Relaxed structures from a DFT study of these cases:
- Ge on Ga's site with added H near the interface of amorphous HfO2 on amorphous InGa3Zn2O8
- Ge on Ga's site near the interface of amorphous HfO2 on amorphous InGa3Zn2O8

They can include metastable forms and reference structures, such as a clean host or a free molecule. Learned potentials proposed many of the starting structures, and made any amorphous part.

A periodic cell (Ga29GeHf40In10O160Zn20, net moment 1 μB), relaxed in HSE06:
260
Lattice="11 0 0 0 11 0 0 0 25.96" pbc="T T T"
Ga 0.854 4.86 0.189
O 0.594 1.323 0.354
Ga 1.808 9.332 0.553
O 4.293 10.981 0.642
O 4.495 5.751 0.706
O 0.615 7.961 0.757
O 10.253 5.832 0.94
O 3.461 8.464 0.904
Zn 4.747 1.889 0.987
In 9.698 2.459 1.082
O 7.683 9.976 1.312
Zn 7.264 0.858 1.721
O 1.813 5.505 1.674
O 7.166 5.864 1.685
Zn 7.074 7.969 1.781
In 9.75 9.848 1.837
O 0.977 10.341 1.901
Ga 1.347 1.291 2.109
O 3.105 2.022 2.13
O 6.213 2.6 2.133
Zn 5.736 4.562 2.12
Ga 4.505 9.768 2.088
Ga 0.481 6.763 2.269
O 9.048 7.812 2.301
O 0.547 3.031 2.366
In 3.446 6.779 2.434
O 9.313 0.888 2.463
O 8.869 3.735 2.546
Ga 8.868 5.617 2.52
Zn 2.586 3.836 2.665
O 5.239 8.072 2.844
O 5.732 0.046 2.984
O 1.67 7.858 3.142
O 4.218 4.891 3.325
O 3.293 10.167 3.417
O 10.54 5.79 3.548
Zn 7.566 2.827 3.636
Zn 3.969 0.999 3.659
Ga 1.462 9.671 3.697
Ga 0.125 4.063 3.878
O 1.138 0.755 4.03
O 10.261 9.664 3.977
O 8.087 6.136 4.226
In 10.049 0.797 4.51
O 1.861 4.335 4.504
In 9.024 7.988 4.475
Ga 6.694 10.647 4.477
Ga 5.452 7.826 4.707
O 7.068 8.887 4.711
O 3.506 6.93 4.771
O 7.969 0.982 4.913
O 10.23 2.946 5.029
O 6.541 3.661 4.999
Ga 3.461 5.068 5.074
O 3.596 2.05 5.185
Ga 7.235 5.241 5.543
O 1.61 9.348 5.548
O 5.832 6.385 5.786
O 5.803 0.288 5.957
In 1.853 1.256 5.993
Zn 5.137 2.718 5.965
Ga 2.757 8.051 6.021
O 4.546 8.707 6.284
O 9.755 7.878 6.424
O 10.793 0.309 6.548
Zn 0.018 9.311 6.657
Ga 7.467 1.118 6.774
Ga 10.386 3.365 6.821
O 3.543 4.757 6.917
O 8.227 5.125 7.103
O 10.884 5.124 7.063
Ga 4.689 10.38 7.078
O 1.028 2.646 7.325
O 2.989 0.05 7.362
Ga 9.563 6.385 7.44
O 9.039 2.23 7.486
O 6.274 2.366 7.459
Zn 1.709 5.362 7.481
Zn 5.528 7.268 7.453
O 2.017 7.362 7.55
O 8.265 10.711 7.772
Ga 9.884 0.592 8.202
O 7.208 7.633 8.346
In 7.663 3.65 8.616
O 5.692 10.342 8.592
O 0.331 9.792 8.665
Ga 4.2 4.737 8.785
Ga 7.368 9.402 8.825
Ga 2.124 10.387 8.857
Zn 1.776 2.643 9.02
O 4.463 6.75 8.978
Zn 5.437 1.567 9.111
O 3.781 2.918 9.136
O 6.022 4.773 9.245
O 9.991 6.887 9.254
Ga 2.696 7.382 9.325
O 2.384 5.439 9.525
O 3.312 9.18 9.546
O 9.522 4.071 9.561
O 7.145 2.077 9.857
O 1.918 0.802 9.973
O 9.909 0.971 10.041
Ga 10.641 8.659 10.011
In 6.399 6.666 10.128
O 8.869 9.274 10.163
Ge 9.66 5.567 10.395
O 1.234 7.776 10.567
O 6.397 8.903 10.562
Ga 4.758 9.878 10.578
O 4.787 0.689 10.692
O 1.33 3.188 10.839
Ga 8.296 1.33 10.942
Zn 0.471 0.383 11.13
In 3.373 2.075 11.154
O 8.129 5.827 11.211
Ga 1.956 4.945 11.313
O 10.918 5.284 11.612
O 3.597 4.092 11.735
Ga 7.832 9.333 11.696
O 0.033 9.586 11.842
O 5.385 6.526 11.927
In 10.618 3.043 12.053
O 7.616 0.113 12.227
O 8.657 2.541 12.252
O 4.42 9.323 12.316
Ga 1.113 8.063 12.45
Zn 7.864 4.348 12.552
Ga 4.9 4.952 12.6
O 2.023 6.316 12.754
O 0.236 1.192 12.93
O 3.061 1.139 12.956
Zn 5.687 8.068 13.093
O 7.638 8.301 13.133
O 6.186 3.854 13.299
O 10.588 7.454 13.423
O 1.075 3.712 13.509
Zn 3.425 10.289 13.539
Zn 10.383 10.445 13.468
O 9.414 4.481 13.771
Hf 0.143 5.564 13.875
O 2.115 8.64 13.999
Hf 7.312 0.876 14.191
Hf 1.831 2.008 14.212
O 4.229 5.277 14.344
Zn 8.971 7.765 14.424
Hf 3.142 6.943 14.648
O 8.823 10.738 14.685
O 4.94 7.91 14.894
O 5.658 1.886 15.036
O 0.235 10.445 15.182
O 6.163 10.496 15.229
O 8.544 2.183 15.288
Hf 5.29 3.844 15.283
O 1.592 5.77 15.3
O 2.998 10.887 15.366
O 3.139 2.919 15.523
O 7.036 4.943 15.75
O 10.044 5.917 15.682
Hf 8.916 4.183 15.808
O 0.697 1.842 15.876
Hf 9.947 0.809 16.101
O 8.05 7.974 16.064
Hf 1.558 9.407 16.167
Hf 4.673 0.565 16.343
Hf 6.171 8.709 16.369
O 2.725 7.667 16.563
O 10.992 8.075 16.818
O 10.953 3.988 16.98
Hf 0.622 6.14 17.053
Hf 1.865 2.96 17.217
O 5.261 3.979 17.279
O 4.71 9.736 17.415
O 9.905 10.376 17.549
O 5.491 7.17 17.592
O 6.03 1.127 17.742
O 8.418 4.255 17.752
Hf 9.081 8.464 17.795
O 3.507 1.731 17.862
O 9.575 1.823 17.874
Hf 6.766 5.514 17.905
O 2.108 10.095 17.896
O 2.136 4.83 17.991
O 7.314 9.541 18.03
Hf 3.659 8.04 18.421
O 1.067 1.749 18.672
O 8.196 6.791 18.673
Hf 5.271 2.741 18.915
Hf 10.084 3.616 18.883
O 10.745 5.724 18.889
O 1.692 7.524 19.039
Hf 10.18 0.442 19.248
Hf 2.693 0.447 19.365
Hf 6.573 10.983 19.377
O 6.154 4.628 19.587
O 3.851 6.365 19.631
O 10.101 8.37 19.578
O 6.975 2.048 19.875
Hf 1.79 5.618 19.917
O 4.666 0.915 20.023
O 3.506 9.405 19.996
O 0.833 10.697 20.184
O 8.479 10.788 20.156
O 0.751 3.899 20.308
O 8.88 4.476 20.256
Hf 9.442 6.447 20.442
O 9.911 2.064 20.465
O 4.141 3.414 20.467
Hf 0.879 8.711 20.558
O 6.231 9.793 21.029
O 2.366 1.567 21.154
Hf 4.718 5.302 21.229
Hf 7.582 3.319 21.315
O 0.39 6.738 21.281
O 8.077 7.671 21.328
Hf 0.58 2.318 21.544
O 2.657 5.595 21.744
Hf 4.414 9.046 21.862
Hf 8.19 9.605 21.86
O 5.307 7.185 21.989
O 10.325 9.449 21.97
Hf 4.187 2.005 22.062
O 6.601 4.911 22.069
O 2.312 8.419 22.073
O 9.108 5.674 22.436
O 6.198 2.16 22.514
O 4.209 10.955 22.527
O 4.209 3.978 22.927
O 8.661 2.845 22.955
Hf 7.253 6.676 22.955
O 0.451 3.488 23.137
Hf 1.646 6.764 23.086
O 0.447 0.944 23.233
O 7.277 8.693 23.518
O 8.736 10.745 23.518
Hf 10.727 10.155 23.792
Hf 9.627 4.402 23.904
O 3.155 1.701 24.035
O 0.349 8.194 23.962
O 4.282 8.915 24.004
Hf 7.082 2.204 24.412
O 3.118 6.373 24.391
O 0.317 5.788 24.502
O 5.803 5.979 24.468
Hf 3.916 10.844 24.561
O 6.07 0.3 24.654
Hf 1.251 2.203 24.673
O 8.526 6.48 24.7
Hf 4.133 4.501 24.82
O 1.905 10.265 24.946
O 8.04 3.889 25.119
Hf 7.518 9.988 25.162
O 5.407 3.008 25.398
Hf 10.203 7.356 25.402
Hf 4.655 7.465 25.366
O 10.669 3.502 25.532
O 2.321 3.833 25.473
O 9.638 9.401 25.532
Zn 7.202 5.467 25.8
O 8.191 1.251 25.864
O 6.307 8.398 25.947

A periodic cell (Ga29GeHHf40In10O160Zn20, charge +2), relaxed in r2SCAN:
261
Lattice="11 0 0 0 11 0 0 0 25.96" pbc="T T T"
O 6.25 8.412 0.003
Ga 0.861 4.898 0.135
O 0.635 1.442 0.506
Ga 1.8 9.414 0.559
O 4.344 10.958 0.653
O 4.507 5.734 0.789
Zn 4.843 1.851 0.947
O 10.28 5.872 0.931
O 0.42 8.195 0.876
O 3.406 8.461 0.915
In 9.72 2.428 1.054
O 7.733 9.942 1.308
O 1.827 5.615 1.601
Zn 7.312 0.824 1.71
O 7.197 5.834 1.714
Zn 7.106 7.954 1.741
In 9.817 9.792 1.822
Zn 5.689 4.571 2.037
O 1.088 10.418 1.973
O 3.236 1.987 2.135
O 6.233 2.639 2.127
Ga 4.526 9.779 2.095
Ga 1.457 1.329 2.211
Zn 2.706 3.875 2.281
Ga 0.485 6.83 2.251
O 9.033 7.759 2.358
O 9.371 0.859 2.466
O 8.954 3.702 2.527
Ga 8.927 5.588 2.519
In 3.456 6.807 2.462
O 0.857 3.157 2.584
O 5.278 8.09 2.805
O 5.809 0.067 2.981
O 1.692 7.873 3.186
O 4.097 4.793 3.358
O 3.389 10.163 3.512
Zn 7.567 2.885 3.57
O 10.626 5.817 3.556
Zn 4.088 1.034 3.713
Ga 1.524 9.687 3.731
Ga 0.311 4.166 4.027
O 10.322 9.633 4.003
O 1.19 0.752 4.111
O 8.232 5.992 4.304
In 10.099 0.797 4.494
In 9.096 7.913 4.491
Ga 6.776 10.614 4.454
Ga 5.507 7.841 4.647
O 3.594 6.935 4.747
O 7.138 8.853 4.716
O 8.051 0.919 4.95
O 10.314 2.973 5.041
O 6.648 3.476 5.113
O 3.612 2.043 5.239
O 1.719 4.773 5.188
Ga 3.58 5.068 5.164
Ga 7.25 5.122 5.532
O 5.891 6.342 5.624
O 1.652 9.345 5.605
O 5.843 0.246 5.928
Ga 2.856 8.07 5.984
In 1.904 1.21 6.066
Zn 5.053 2.862 6.159
O 4.643 8.663 6.294
O 9.832 7.793 6.452
O 10.805 0.29 6.589
Ga 7.434 1.085 6.737
Zn 0.016 9.294 6.656
Ga 10.399 3.342 6.832
Zn 1.17 5.698 6.801
O 4.13 4.506 6.868
Ga 4.753 10.343 7.063
O 10.486 5.096 7.341
O 7.887 5.171 7.293
Zn 5.756 7.164 7.323
O 1.022 2.617 7.356
O 3.05 10.968 7.406
O 2.142 7.202 7.469
O 6.266 2.258 7.579
O 9.031 2.282 7.561
Ga 9.146 6.548 7.629
O 8.268 10.727 7.791
Ga 9.877 0.619 8.19
O 7.437 7.619 8.222
In 7.612 3.568 8.642
O 5.726 10.297 8.6
O 0.408 9.681 8.665
Ga 4.217 4.6 8.829
O 4.642 6.619 8.771
Ga 7.403 9.381 8.844
Ga 2.182 10.284 8.89
Zn 1.762 2.697 9.053
Zn 5.456 1.418 9.168
O 3.772 2.793 9.186
Ga 2.881 7.191 9.232
O 10.008 6.883 9.327
O 3.324 9.005 9.583
O 5.999 4.553 9.68
O 2.619 5.408 9.775
O 1.946 0.742 9.945
O 9.905 0.94 10.02
Ga 10.608 8.708 10.031
O 7.162 2.009 10.074
In 6.284 6.604 10.179
O 8.862 9.334 10.19
O 8.871 4.178 10.359
H 0.865 6.708 10.55
O 1.209 7.619 10.537
O 6.386 8.758 10.493
Ge 9.455 5.819 10.665
Ga 4.773 9.739 10.658
O 4.836 0.559 10.755
O 1.072 3.171 10.769
Ga 8.308 0.902 11.004
Zn 0.505 0.461 11.129
In 3.358 1.879 11.203
O 8.11 6.723 11.264
Zn 7.14 3.399 11.526
Ga 1.945 4.696 11.506
O 10.877 5.441 11.62
Ga 7.854 8.861 11.737
O 0.165 9.549 11.8
O 3.576 3.84 11.869
O 5.058 6.614 11.86
In 10.269 3.119 12.071
O 7.617 10.703 12.221
O 4.412 9.253 12.374
O 8.377 2.107 12.452
Ga 4.771 4.996 12.545
Ga 1.118 8.034 12.577
O 10.982 1.245 12.804
O 2.049 6.299 12.797
O 2.775 0.874 12.921
O 6.305 4.123 13.005
Zn 5.633 7.98 13.199
O 1.214 3.734 13.283
O 10.549 7.441 13.435
O 7.541 8.201 13.379
Zn 10.426 10.392 13.466
Zn 3.472 10.188 13.663
O 9.673 4.223 13.797
Hf 0.203 5.539 13.893
Hf 7.398 0.794 14.109
Hf 1.565 1.932 14.097
O 2.096 8.585 14.094
O 4.315 5.233 14.384
Zn 8.879 7.434 14.556
O 5.713 2.02 14.712
Hf 3.181 6.901 14.748
O 8.949 10.671 14.697
O 4.906 7.934 14.986
O 0.582 10.829 15.039
Hf 5.765 4.014 15.069
O 8.452 2.126 15.327
O 6.136 10.605 15.258
O 1.641 5.645 15.361
O 3.004 2.419 15.478
O 3.315 10.543 15.544
O 7.351 5.059 15.617
O 10.068 5.937 15.626
O 0.351 2.248 15.703
Hf 9.148 4.061 15.842
Hf 9.948 0.85 16.092
Hf 4.595 0.976 16.123
O 7.947 7.873 16.17
Hf 1.55 9.458 16.185
Hf 6.166 8.859 16.441
O 2.692 7.653 16.616
O 10.995 8.096 16.703
O 5.402 3.957 17.039
Hf 1.822 2.999 17.145
O 10.966 4.123 17.081
Hf 0.697 6.202 17.104
O 10.166 10.379 17.472
O 5.952 1.213 17.599
O 5.485 7.188 17.562
O 8.449 4.268 17.74
Hf 9.143 8.495 17.746
Hf 6.863 5.631 17.817
O 9.525 1.835 17.861
O 3.497 1.875 17.874
O 4.948 9.721 17.918
O 7.509 9.715 17.881
O 2.16 10.083 17.909
O 2.195 4.823 18.018
Hf 3.691 8.082 18.449
O 1.048 1.777 18.532
O 8.25 6.851 18.691
Hf 5.274 2.845 18.801
Hf 10.069 3.647 18.925
O 10.763 5.765 18.925
O 1.662 7.51 18.993
Hf 10.079 0.419 19.237
Hf 6.415 10.949 19.205
Hf 2.68 0.505 19.318
O 6.105 4.756 19.439
O 10.142 8.444 19.542
O 3.849 6.455 19.674
O 6.921 2.098 19.783
Hf 1.791 5.618 19.936
O 4.63 0.946 19.983
O 3.27 9.425 20.093
O 8.366 10.809 20.1
O 0.777 10.793 20.177
O 0.745 3.894 20.342
O 8.881 4.536 20.299
O 9.886 2.075 20.444
O 4.178 3.454 20.426
Hf 9.467 6.516 20.466
Hf 0.972 8.778 20.511
O 6.131 9.752 20.905
O 2.364 1.594 21.136
Hf 4.748 5.334 21.182
Hf 7.589 3.279 21.265
O 0.414 6.798 21.284
O 8.045 7.69 21.325
Hf 0.566 2.278 21.548
O 2.671 5.61 21.756
Hf 8.079 9.642 21.789
Hf 4.374 9.056 21.869
O 10.254 9.462 21.925
Hf 4.212 2.018 21.99
O 6.639 4.922 21.998
O 5.279 7.188 22.033
O 2.287 8.46 22.145
O 6.227 2.157 22.493
O 9.137 5.754 22.524
O 4.244 10.974 22.526
O 8.723 2.803 22.888
O 4.24 3.976 22.894
Hf 7.223 6.701 22.965
Hf 1.645 6.789 23.077
O 0.537 3.463 23.154
O 0.411 0.949 23.267
O 7.124 8.748 23.455
O 8.639 10.782 23.461
Hf 10.63 10.162 23.719
Hf 9.698 4.34 23.817
O 3.188 1.745 24.029
O 0.377 8.247 24.001
O 4.226 8.927 24.034
Hf 7.124 2.21 24.377
O 3.088 6.337 24.432
O 0.295 5.814 24.483
O 5.773 5.958 24.497
Hf 3.946 10.879 24.557
O 6.083 0.338 24.683
Hf 1.296 2.149 24.712
Hf 4.153 4.473 24.77
O 8.409 6.735 24.777
O 8.058 3.964 25
O 1.918 10.423 25.004
Hf 7.484 9.945 25.126
O 5.457 3.018 25.391
Hf 10.178 7.386 25.377
Hf 4.606 7.462 25.369
O 10.685 3.516 25.525
O 9.578 9.443 25.458
O 2.352 3.811 25.56
Zn 7.235 5.495 25.8
O 8.211 1.308 25.889

A periodic cell (Ga29GeHHf40In10O160Zn20, charge +2), relaxed in r2SCAN:
261
Lattice="11 0 0 0 11 0 0 0 25.96" pbc="T T T"
O 6.289 8.396 0.009
Ga 0.885 4.849 0.189
O 0.603 1.308 0.343
Ga 1.826 9.34 0.536
O 4.52 5.732 0.74
O 4.306 10.965 0.661
O 0.533 8.056 0.848
Zn 4.777 1.872 0.944
O 3.456 8.438 0.919
O 10.291 5.835 0.956
In 9.724 2.43 1.057
O 7.712 9.934 1.338
Zn 7.291 0.824 1.729
O 1.837 5.51 1.691
O 7.188 5.842 1.7
Zn 7.085 7.946 1.763
In 9.803 9.79 1.804
O 1.052 10.361 1.919
Zn 5.699 4.559 2.006
Ga 1.398 1.287 2.076
O 3.154 2.016 2.128
O 6.211 2.603 2.14
Ga 4.533 9.741 2.081
Ga 0.513 6.769 2.29
O 9.027 7.756 2.345
O 0.596 3.021 2.358
In 3.477 6.753 2.442
O 9.341 0.849 2.452
Ga 8.905 5.628 2.508
O 8.94 3.733 2.554
Zn 2.611 3.825 2.664
O 5.269 8.043 2.856
O 5.793 0.032 2.992
O 1.707 7.845 3.201
O 4.26 4.833 3.354
O 3.37 10.149 3.465
Zn 4.039 1.004 3.624
Zn 7.539 2.937 3.556
O 10.576 5.794 3.579
Ga 1.526 9.672 3.692
Ga 0.141 4.049 3.857
O 1.191 0.743 4.033
O 10.315 9.611 3.982
O 8.145 6.057 4.298
In 10.091 0.766 4.45
O 1.876 4.285 4.541
In 9.052 7.947 4.484
Ga 6.742 10.593 4.478
Ga 5.476 7.757 4.701
O 3.533 6.874 4.791
O 7.084 8.83 4.782
O 8.055 0.85 4.989
O 10.245 2.898 4.998
O 6.676 3.513 5.133
Ga 3.499 4.995 5.091
O 3.655 2.028 5.184
Ga 7.261 5.168 5.586
O 1.676 9.401 5.579
O 5.83 6.287 5.78
O 5.838 0.285 5.953
In 1.922 1.173 5.974
Zn 5.222 2.559 5.99
Ga 2.756 8.017 5.994
O 4.561 8.661 6.286
O 10.78 0.301 6.506
O 9.822 7.835 6.452
Zn 0.038 9.32 6.608
Ga 7.542 1.034 6.79
Ga 10.497 3.236 6.766
O 3.566 4.695 6.949
O 10.931 5.003 7.028
Ga 4.741 10.332 7.051
O 8.217 5.09 7.209
Ga 9.631 6.28 7.349
O 3.079 0.05 7.395
O 1.098 2.523 7.357
Zn 5.536 7.238 7.41
Zn 1.751 5.3 7.456
O 1.979 7.328 7.519
O 6.353 2.268 7.552
O 9.137 2.263 7.631
O 8.33 10.714 7.882
Ga 10.004 0.566 8.234
O 7.198 7.624 8.297
In 7.667 3.584 8.643
O 0.405 9.992 8.639
O 5.727 10.348 8.578
Ga 4.182 4.688 8.839
O 4.431 6.675 8.903
Ga 7.387 9.364 8.856
Ga 2.239 10.438 8.907
Zn 5.539 1.396 9.132
Zn 1.794 2.67 9.087
O 3.815 2.865 9.162
O 10.113 6.484 9.203
Ga 2.647 7.34 9.301
O 6.018 4.664 9.456
O 2.313 5.423 9.544
H 0.008 6.873 9.525
O 3.299 9.12 9.633
O 2.071 0.852 10.025
O 9.98 0.861 10.111
O 7.199 2.039 10.081
In 6.282 6.691 10.101
O 8.928 9.212 10.178
Ga 10.745 9.192 10.187
O 0.975 7.767 10.377
O 8.763 4.156 10.466
O 6.404 8.865 10.544
O 0.929 3.203 10.734
Ge 9.405 5.771 10.715
Ga 4.777 9.805 10.703
O 4.938 0.623 10.781
Ga 8.342 0.924 11.006
In 3.561 2.048 11.195
O 8.124 6.781 11.202
Zn 0.688 0.766 11.302
Ga 1.758 4.83 11.358
Zn 7.129 3.379 11.622
O 3.455 4.07 11.659
O 10.821 5.435 11.655
Ga 7.898 8.857 11.745
O 5.191 6.623 11.863
O 0.306 9.778 11.889
In 10.257 3.125 12.166
O 7.722 10.701 12.225
O 4.382 9.308 12.406
O 8.381 2.096 12.496
Ga 4.722 5.039 12.521
Ga 1.099 8.072 12.457
O 2.001 6.39 12.668
O 2.859 1.087 12.88
O 0.07 1.352 13.018
O 5.957 3.785 12.998
Zn 5.634 8.026 13.197
O 1.171 3.86 13.289
O 10.516 7.539 13.355
O 7.542 8.208 13.38
Zn 10.383 10.475 13.487
Zn 3.363 10.29 13.606
O 9.554 4.325 13.735
Hf 0.12 5.627 13.852
O 2.076 8.639 14.03
Hf 7.411 0.841 14.119
Hf 1.792 2.184 14.143
O 4.209 5.308 14.296
Zn 8.944 7.616 14.566
Hf 3.123 6.973 14.681
O 8.869 10.695 14.738
O 5.719 1.89 14.92
O 4.885 7.928 14.972
Hf 5.303 3.84 15.185
O 0.314 10.543 15.157
O 6.17 10.486 15.229
O 8.552 2.156 15.3
O 1.565 5.764 15.271
O 3.167 2.95 15.45
O 3.06 10.835 15.422
O 7.032 4.923 15.573
O 9.974 5.972 15.586
Hf 8.88 4.173 15.719
O 0.695 1.97 15.802
Hf 9.983 0.849 16.103
O 7.988 7.866 16.189
Hf 1.535 9.429 16.186
Hf 4.736 0.6 16.295
Hf 6.176 8.756 16.399
O 2.678 7.66 16.586
O 10.951 8.089 16.779
O 10.952 4.063 16.951
Hf 0.614 6.164 17.044
Hf 1.887 3.004 17.195
O 5.277 3.993 17.174
O 4.748 9.804 17.497
O 9.968 10.402 17.547
O 5.458 7.213 17.609
O 6.064 1.186 17.708
O 8.409 4.311 17.674
O 3.524 1.782 17.831
Hf 6.776 5.594 17.848
Hf 9.085 8.498 17.824
O 9.576 1.861 17.868
O 2.107 10.09 17.919
O 2.146 4.872 17.976
O 7.352 9.609 18.019
Hf 3.646 8.097 18.425
O 1.079 1.79 18.628
O 8.184 6.827 18.718
Hf 10.063 3.666 18.843
Hf 5.287 2.803 18.855
O 10.731 5.77 18.87
O 1.668 7.557 19.031
Hf 2.704 0.488 19.337
Hf 10.158 0.475 19.256
Hf 6.558 0.021 19.352
O 6.101 4.734 19.49
O 3.833 6.434 19.648
O 10.107 8.409 19.594
O 6.978 2.105 19.853
Hf 1.79 5.655 19.915
O 4.678 0.944 20.001
O 3.447 9.444 20.028
O 8.852 4.514 20.216
O 0.819 10.761 20.196
O 8.464 10.827 20.168
O 0.743 3.931 20.286
O 4.167 3.435 20.435
Hf 9.445 6.471 20.444
O 9.885 2.118 20.463
Hf 0.907 8.76 20.553
O 6.218 9.791 20.999
O 2.384 1.599 21.138
Hf 4.741 5.322 21.18
Hf 7.652 3.292 21.321
O 0.4 6.764 21.284
O 8.085 7.685 21.351
Hf 0.59 2.342 21.514
O 2.669 5.591 21.74
Hf 4.416 9.05 21.854
Hf 8.168 9.624 21.858
Hf 4.221 2.014 22.02
O 6.632 4.902 22.017
O 5.318 7.184 22.006
O 10.317 9.458 21.977
O 2.318 8.432 22.093
O 9.122 5.66 22.447
O 6.236 2.149 22.516
O 4.233 10.963 22.52
O 4.24 3.975 22.901
Hf 7.253 6.669 22.949
O 8.713 2.809 22.974
O 0.49 3.498 23.127
Hf 1.658 6.766 23.07
O 0.456 0.949 23.216
O 7.244 8.702 23.521
O 8.716 10.766 23.524
Hf 10.719 10.17 23.78
Hf 9.664 4.388 23.895
O 3.189 1.719 24.034
O 0.383 8.211 23.99
O 4.286 8.915 24.01
Hf 7.118 2.191 24.407
O 3.121 6.351 24.404
O 0.337 5.792 24.512
O 5.811 5.96 24.478
Hf 3.942 10.855 24.549
O 6.08 0.304 24.682
Hf 1.278 2.189 24.651
O 8.522 6.531 24.719
Hf 4.148 4.476 24.784
O 1.929 10.289 24.945
O 8.064 3.894 25.115
Hf 7.517 9.965 25.163
Hf 4.65 7.453 25.346
O 5.442 3.009 25.407
Hf 10.22 7.351 25.393
O 10.699 3.499 25.53
O 2.347 3.82 25.491
O 9.628 9.404 25.525
Zn 7.225 5.469 25.798
O 8.202 1.246 25.899
